Relaxed structures from a DFT study of CCHCH2CCCH2CHC adsorbed on Ir(211)

They can include metastable forms and reference structures, such as a clean host or a free molecule. Learned potentials proposed many of the starting structures, and made any amorphous part.

A slab (C8H6Ir72), relaxed in rev-vdW-DF2 with the first 36 atoms held:
86
Lattice="10.5678 0 0 -2.1136 10.3543 0 0 0 25" pbc="T T F"
Ir 9.511 0.863 6
Ir 7.397 2.589 6
Ir 5.284 4.314 6
Ir 3.17 6.04 6
Ir 1.057 7.766 6
Ir -1.057 9.492 6
Ir 3.523 0 6.788
Ir 1.409 1.726 6.788
Ir -0.705 3.451 6.788
Ir 7.75 5.177 6.788
Ir 5.636 6.903 6.788
Ir 3.523 8.629 6.788
Ir 5.988 0.863 7.575
Ir 3.875 2.589 7.575
Ir 1.761 4.314 7.575
Ir -0.352 6.04 7.575
Ir 8.102 7.766 7.575
Ir 5.988 9.492 7.575
Ir 0 0 8.363
Ir 8.454 1.726 8.363
Ir 6.341 3.451 8.363
Ir 4.227 5.177 8.363
Ir 2.114 6.903 8.363
Ir 0 8.629 8.363
Ir 2.466 0.863 9.151
Ir 0.352 2.589 9.151
Ir 8.806 4.314 9.151
Ir 6.693 6.04 9.151
Ir 4.579 7.766 9.151
Ir 2.466 9.492 9.151
Ir 7.045 0 9.938
Ir 4.932 1.726 9.938
Ir 2.818 3.451 9.938
Ir 0.705 5.177 9.938
Ir -1.409 6.903 9.938
Ir 7.045 8.629 9.938
Ir 9.502 0.844 10.704
Ir 7.385 2.572 10.705
Ir 5.269 4.294 10.716
Ir 3.168 6.031 10.7
Ir 1.05 7.742 10.713
Ir -1.057 9.456 10.683
Ir 1.392 1.71 11.471
Ir 9.849 3.419 11.483
Ir 7.728 5.151 11.475
Ir 5.62 6.878 11.462
Ir 3.511 8.608 11.461
Ir 1.392 10.334 11.455
Ir 5.985 0.896 12.254
Ir 3.883 2.584 12.273
Ir 1.787 4.34 12.251
Ir -0.338 6.038 12.263
Ir 8.097 7.785 12.266
Ir 5.979 9.5 12.272
Ir 6.354 3.444 13.112
Ir 4.237 5.176 13.117
Ir 2.125 6.902 13.127
Ir 0.003 8.632 13.141
Ir -2.071 10.324 13.107
Ir 8.444 1.716 13.25
Ir 2.506 0.821 13.781
Ir 8.785 4.353 13.802
Ir 6.701 6.054 13.805
Ir 4.595 7.719 13.793
Ir 2.416 9.458 13.761
Ir 0.347 2.566 13.908
Ir 0.647 5.098 14.5
Ir 9.128 6.851 14.509
Ir 4.775 10.22 14.49
C 9.791 1.03 14.639
Ir 2.763 3.383 14.557
Ir 7.018 8.645 14.573
Ir 4.965 1.764 14.711
C 9.586 0.138 15.793
C 4.07 3.108 15.976
C 7.21 0.824 16.162
C 6.148 1.665 16.348
H 8.431 10.252 16.281
C 8.531 0.583 16.823
C 4.604 3.358 17.186
H 8.891 1.494 17.344
C 5.835 2.574 17.506
H 6.307 10.15 17.589
H 6.705 3.243 17.682
H 4.186 4.085 17.888
H 5.721 1.991 18.443

A slab (C8H6Ir72), relaxed in rev-vdW-DF2 with the first 36 atoms held:
86
Lattice="10.5678 0 0 -2.1136 10.3543 0 0 0 25" pbc="T T F"
Ir 9.511 0.863 6
Ir 7.397 2.589 6
Ir 5.284 4.314 6
Ir 3.17 6.04 6
Ir 1.057 7.766 6
Ir -1.057 9.492 6
Ir 3.523 0 6.788
Ir 1.409 1.726 6.788
Ir -0.705 3.451 6.788
Ir 7.75 5.177 6.788
Ir 5.636 6.903 6.788
Ir 3.523 8.629 6.788
Ir 5.988 0.863 7.575
Ir 3.875 2.589 7.575
Ir 1.761 4.314 7.575
Ir -0.352 6.04 7.575
Ir 8.102 7.766 7.575
Ir 5.988 9.492 7.575
Ir 0 0 8.363
Ir 8.454 1.726 8.363
Ir 6.341 3.451 8.363
Ir 4.227 5.177 8.363
Ir 2.114 6.903 8.363
Ir 0 8.629 8.363
Ir 2.466 0.863 9.151
Ir 0.352 2.589 9.151
Ir 8.806 4.314 9.151
Ir 6.693 6.04 9.151
Ir 4.579 7.766 9.151
Ir 2.466 9.492 9.151
Ir 7.045 0 9.938
Ir 4.932 1.726 9.938
Ir 2.818 3.451 9.938
Ir 0.705 5.177 9.938
Ir -1.409 6.903 9.938
Ir 7.045 8.629 9.938
Ir 9.508 0.857 10.708
Ir 7.391 2.572 10.718
Ir 5.285 4.289 10.693
Ir 3.167 6.018 10.709
Ir 1.041 7.755 10.695
Ir -1.075 9.485 10.718
Ir 7.744 5.17 11.449
Ir 1.401 1.701 11.506
Ir 9.848 3.43 11.473
Ir 5.609 6.876 11.48
Ir 3.496 8.578 11.477
Ir 1.385 10.322 11.494
Ir 1.753 4.319 12.247
Ir -0.351 6.053 12.225
Ir 5.998 0.879 12.252
Ir 3.875 2.591 12.255
Ir 8.089 7.778 12.254
Ir 5.965 9.478 12.251
Ir 10.541 0.004 13.114
Ir 8.448 1.732 13.131
Ir 6.36 3.465 13.123
Ir 4.266 5.186 13.134
Ir 2.065 6.973 13.176
Ir -0.015 8.632 13.183
Ir 0.34 2.584 13.811
Ir 8.791 4.297 13.794
Ir 6.707 6.038 13.79
Ir 2.362 0.865 13.912
Ir 4.534 7.74 13.945
Ir 2.536 9.537 13.859
Ir 4.9 1.713 14.527
Ir 0.628 5.166 14.498
Ir 9.105 6.837 14.487
Ir 6.989 8.574 14.505
Ir 4.973 10.315 14.521
Ir 2.792 3.508 14.565
C 3.548 5.255 14.952
C 1.312 7.051 15.174
C 0.165 7.961 15.188
C 3.822 0.229 15.352
C 3.714 6.529 15.646
C 2.61 0.021 16.035
C 2.409 7.077 16.229
C -0.082 8.99 16.282
H 4.539 6.49 16.377
H -1.171 9.111 16.414
H 2.573 8.106 16.595
H 2.278 0.784 16.748
H 2.105 6.458 17.097
H 0.311 8.615 17.249

A slab (C8H6Ir72), relaxed in rev-vdW-DF2 with the first 36 atoms held:
86
Lattice="10.5678 0 0 -2.1136 10.3543 0 0 0 25" pbc="T T F"
Ir 9.511 0.863 6
Ir 7.397 2.589 6
Ir 5.284 4.314 6
Ir 3.17 6.04 6
Ir 1.057 7.766 6
Ir -1.057 9.492 6
Ir 3.523 0 6.788
Ir 1.409 1.726 6.788
Ir -0.705 3.451 6.788
Ir 7.75 5.177 6.788
Ir 5.636 6.903 6.788
Ir 3.523 8.629 6.788
Ir 5.988 0.863 7.575
Ir 3.875 2.589 7.575
Ir 1.761 4.314 7.575
Ir -0.352 6.04 7.575
Ir 8.102 7.766 7.575
Ir 5.988 9.492 7.575
Ir 0 0 8.363
Ir 8.454 1.726 8.363
Ir 6.341 3.451 8.363
Ir 4.227 5.177 8.363
Ir 2.114 6.903 8.363
Ir 0 8.629 8.363
Ir 2.466 0.863 9.151
Ir 0.352 2.589 9.151
Ir 8.806 4.314 9.151
Ir 6.693 6.04 9.151
Ir 4.579 7.766 9.151
Ir 2.466 9.492 9.151
Ir 7.045 0 9.938
Ir 4.932 1.726 9.938
Ir 2.818 3.451 9.938
Ir 0.705 5.177 9.938
Ir -1.409 6.903 9.938
Ir 7.045 8.629 9.938
Ir 9.495 0.848 10.712
Ir 7.38 2.578 10.724
Ir 5.268 4.291 10.728
Ir 3.157 6.025 10.711
Ir 1.04 7.752 10.72
Ir -1.064 9.475 10.706
Ir 7.74 5.172 11.447
Ir 1.391 1.696 11.453
Ir 9.841 3.429 11.461
Ir 5.626 6.883 11.461
Ir 3.495 8.616 11.487
Ir 1.373 10.314 11.504
Ir 8.117 7.774 12.233
Ir 6.007 0.866 12.275
Ir 3.888 2.584 12.255
Ir 1.77 4.317 12.251
Ir -0.354 6.047 12.27
Ir 6.004 9.487 12.258
Ir 0.019 0.032 13.07
Ir 8.45 1.725 13.121
Ir 6.352 3.462 13.145
Ir 2.108 6.891 13.105
Ir 4.234 5.185 13.161
Ir -0.021 8.633 13.283
Ir 0.363 2.58 13.781
Ir 8.8 4.28 13.781
Ir 6.669 6.024 13.773
Ir 4.564 7.721 13.765
Ir 2.433 0.909 13.899
Ir 2.511 9.413 13.885
Ir 4.913 1.69 14.522
Ir 2.762 3.485 14.513
Ir 0.652 5.092 14.501
Ir 9.092 6.762 14.545
Ir 7.091 8.619 14.579
Ir 4.976 10.282 14.588
C -0.522 8.514 15.311
C 3.687 0.333 15.354
C 8.726 8.84 15.736
C 1.757 9.451 16.012
C 6.313 9.893 15.966
H 1.069 7.458 16.279
C 0.636 8.476 16.294
H 2.611 9.365 16.695
C 8.414 9.452 17.097
C 7.047 10.082 17.08
H 0.278 8.642 17.328
H -1.383 10.204 17.358
H 8.819 0.318 17.936
H 8.477 8.669 17.88

A slab (C8H6Ir72), relaxed in rev-vdW-DF2 with the first 36 atoms held:
86
Lattice="10.5678 0 0 -2.1136 10.3543 0 0 0 25" pbc="T T F"
Ir 9.511 0.863 6
Ir 7.397 2.589 6
Ir 5.284 4.314 6
Ir 3.17 6.04 6
Ir 1.057 7.766 6
Ir -1.057 9.492 6
Ir 3.523 0 6.788
Ir 1.409 1.726 6.788
Ir -0.705 3.451 6.788
Ir 7.75 5.177 6.788
Ir 5.636 6.903 6.788
Ir 3.523 8.629 6.788
Ir 5.988 0.863 7.575
Ir 3.875 2.589 7.575
Ir 1.761 4.314 7.575
Ir -0.352 6.04 7.575
Ir 8.102 7.766 7.575
Ir 5.988 9.492 7.575
Ir 0 0 8.363
Ir 8.454 1.726 8.363
Ir 6.341 3.451 8.363
Ir 4.227 5.177 8.363
Ir 2.114 6.903 8.363
Ir 0 8.629 8.363
Ir 2.466 0.863 9.151
Ir 0.352 2.589 9.151
Ir 8.806 4.314 9.151
Ir 6.693 6.04 9.151
Ir 4.579 7.766 9.151
Ir 2.466 9.492 9.151
Ir 7.045 0 9.938
Ir 4.932 1.726 9.938
Ir 2.818 3.451 9.938
Ir 0.705 5.177 9.938
Ir -1.409 6.903 9.938
Ir 7.045 8.629 9.938
Ir 9.502 0.862 10.701
Ir 7.394 2.586 10.715
Ir 5.29 4.292 10.693
Ir 3.166 6.025 10.69
Ir 1.046 7.753 10.709
Ir -1.083 9.486 10.706
Ir 1.396 1.697 11.491
Ir 9.846 3.432 11.465
Ir 7.743 5.173 11.453
Ir 5.613 6.885 11.485
Ir 3.502 8.597 11.494
Ir 1.383 10.329 11.492
Ir 5.99 0.863 12.247
Ir 1.758 4.323 12.223
Ir -0.35 6.037 12.243
Ir 3.88 2.593 12.256
Ir 8.101 7.767 12.257
Ir 5.973 9.491 12.252
Ir 10.536 0.021 13.117
Ir 8.435 1.729 13.126
Ir 6.333 3.47 13.134
Ir 4.256 5.184 13.09
Ir -0.051 8.648 13.118
Ir 2.093 6.896 13.261
Ir 0.324 2.578 13.788
Ir 8.776 4.309 13.792
Ir 6.722 6.04 13.803
Ir 2.367 0.896 13.884
Ir 4.591 7.737 13.958
Ir 2.456 9.453 13.991
Ir 4.921 1.689 14.513
Ir 2.77 3.527 14.518
Ir 0.606 5.045 14.516
Ir -1.386 6.857 14.518
Ir 7.01 8.578 14.506
Ir 4.948 10.299 14.516
C 3.084 5.589 14.709
C 1.592 7.851 15.078
C 0.154 8.155 15.17
C 3.769 0.325 15.388
C 3.624 6.619 15.627
C 2.523 0.174 16.027
C 2.473 7.402 16.238
C -0.225 9.165 16.244
H 4.396 6.27 16.328
H -1.321 9.292 16.276
H 2.187 0.964 16.709
H 2.821 8.266 16.829
H 1.895 6.735 16.913
H 0.082 8.773 17.236

A slab (C8H6Ir72), relaxed in rev-vdW-DF2 with the first 36 atoms held:
86
Lattice="10.5678 0 0 -2.1136 10.3543 0 0 0 25" pbc="T T F"
Ir 9.511 0.863 6
Ir 7.397 2.589 6
Ir 5.284 4.314 6
Ir 3.17 6.04 6
Ir 1.057 7.766 6
Ir -1.057 9.492 6
Ir 3.523 0 6.788
Ir 1.409 1.726 6.788
Ir -0.705 3.451 6.788
Ir 7.75 5.177 6.788
Ir 5.636 6.903 6.788
Ir 3.523 8.629 6.788
Ir 5.988 0.863 7.575
Ir 3.875 2.589 7.575
Ir 1.761 4.314 7.575
Ir -0.352 6.04 7.575
Ir 8.102 7.766 7.575
Ir 5.988 9.492 7.575
Ir 0 0 8.363
Ir 8.454 1.726 8.363
Ir 6.341 3.451 8.363
Ir 4.227 5.177 8.363
Ir 2.114 6.903 8.363
Ir 0 8.629 8.363
Ir 2.466 0.863 9.151
Ir 0.352 2.589 9.151
Ir 8.806 4.314 9.151
Ir 6.693 6.04 9.151
Ir 4.579 7.766 9.151
Ir 2.466 9.492 9.151
Ir 7.045 0 9.938
Ir 4.932 1.726 9.938
Ir 2.818 3.451 9.938
Ir 0.705 5.177 9.938
Ir -1.409 6.903 9.938
Ir 7.045 8.629 9.938
Ir 9.498 0.843 10.714
Ir 7.387 2.578 10.723
Ir 5.272 4.293 10.725
Ir 3.161 6.021 10.71
Ir 1.054 7.749 10.712
Ir -1.07 9.473 10.704
Ir 7.74 5.176 11.45
Ir 1.371 1.674 11.469
Ir 9.844 3.429 11.459
Ir 5.623 6.878 11.462
Ir 3.503 8.619 11.489
Ir 1.373 10.319 11.485
Ir 1.77 4.309 12.246
Ir -0.347 6.041 12.249
Ir 8.097 7.79 12.246
Ir 6.006 0.877 12.266
Ir 3.889 2.588 12.253
Ir 6 9.497 12.252
Ir 8.467 1.723 13.102
Ir 6.359 3.458 13.14
Ir 2.115 6.882 13.104
Ir 4.241 5.176 13.153
Ir -0.003 8.616 13.177
Ir 0.069 0.021 13.31
Ir 0.356 2.602 13.787
Ir 8.802 4.288 13.787
Ir 6.669 6.017 13.791
Ir 4.559 7.706 13.766
Ir 2.486 0.946 13.866
Ir 2.479 9.399 13.885
Ir 4.929 1.682 14.528
Ir 2.769 3.502 14.515
Ir 0.656 5.111 14.495
Ir 9.089 6.818 14.482
Ir 4.899 10.269 14.542
Ir 7.037 8.615 14.6
C -0.614 8.589 15.19
C -1.742 9.509 15.28
C 3.676 0.329 15.35
C 6.357 10.176 15.797
C 1.662 9.441 16.009
C 0.482 8.512 16.239
H 0.882 7.482 16.262
C 0.178 0.011 16.53
H 0.896 0.853 16.548
C 9.331 0.486 16.591
H 2.493 9.297 16.71
H 9.032 1.337 17.208
H 0.07 8.705 17.248
H -1.704 9.741 17.417
